Relaxed point defects in CoSi (P213)

Each is one defect in a periodic cell, named by the atoms that it adds and removes. Nearby atoms may have rearranged, and its site needn't be the most stable one. Unless it was free, the lattice is the bulk crystal's, which may come from another functional.

One interstitial Li atom (Co32LiSi32), relaxed in r2SCAN with the lattice free:
65
Lattice="8.8139 -0.0292 -0.0292 -0.0293 8.8139 -0.0293 8.7554 8.7554 8.7554" pbc="T T T"
Co 4.872 4.853 0.323
Si 6.988 8.372 0.342
Co 4.867 0.437 0.403
Co 0.453 0.451 0.448
Si 2.583 3.976 0.395
Si 6.993 3.954 0.352
Co 9.222 4.835 0.405
Si 2.563 8.401 0.352
Co 3.956 2.614 1.622
Co 3.922 7.121 1.637
Si 6.198 1.749 1.733
Co 8.321 2.62 1.689
Si 6.188 6.196 1.693
Si 10.552 6.167 1.717
Co 8.318 7.034 1.669
Si 1.786 1.784 1.781
Si 4.042 5.049 2.347
Si 8.322 4.773 2.546
Si 3.949 9.212 2.548
Si 8.374 9.169 2.529
Co 6.049 3.902 2.617
Co 10.441 3.924 2.582
Co 6.102 8.323 2.594
Co 10.508 8.289 2.588
Li 3.512 3.509 3.507
Co 11.436 6.017 3.87
Co 7.005 6.103 3.861
Si 4.771 6.972 3.941
Si 9.171 6.962 3.922
Co 11.401 10.41 3.892
Co 7.094 10.454 3.888
Si 9.185 11.365 3.915
Si 5.022 11.164 4.008
Si 11.365 8.29 4.741
Si 6.946 12.758 4.737
Co 4.84 4.838 4.835
Co 9.142 4.84 4.821
Si 6.991 8.313 4.751
Co 13.64 9.11 4.808
Co 9.224 9.19 4.803
Si 11.137 12.825 4.987
Co 12.689 11.404 5.985
Si 6.142 6.139 6.136
Co 8.293 7.003 6.096
Co 12.68 6.973 6.07
Si 10.536 10.521 6.135
Co 8.296 11.411 6.068
Si 10.483 14.97 6.135
Si 6.169 10.51 6.154
Si 12.741 9.139 6.93
Co 14.89 12.648 6.941
Si 12.731 13.554 6.911
Co 10.488 8.287 7.002
Co 14.915 8.261 6.97
Si 8.345 9.158 6.953
Si 8.286 13.568 6.957
Co 10.427 12.705 7.06
Co 15.789 14.884 8.229
Co 11.407 10.477 8.257
Co 15.821 10.457 8.254
Si 9.142 11.345 8.339
Si 13.56 11.333 8.258
Co 11.384 14.885 8.262
Si 9.131 15.77 8.311
Si 13.541 15.774 8.252
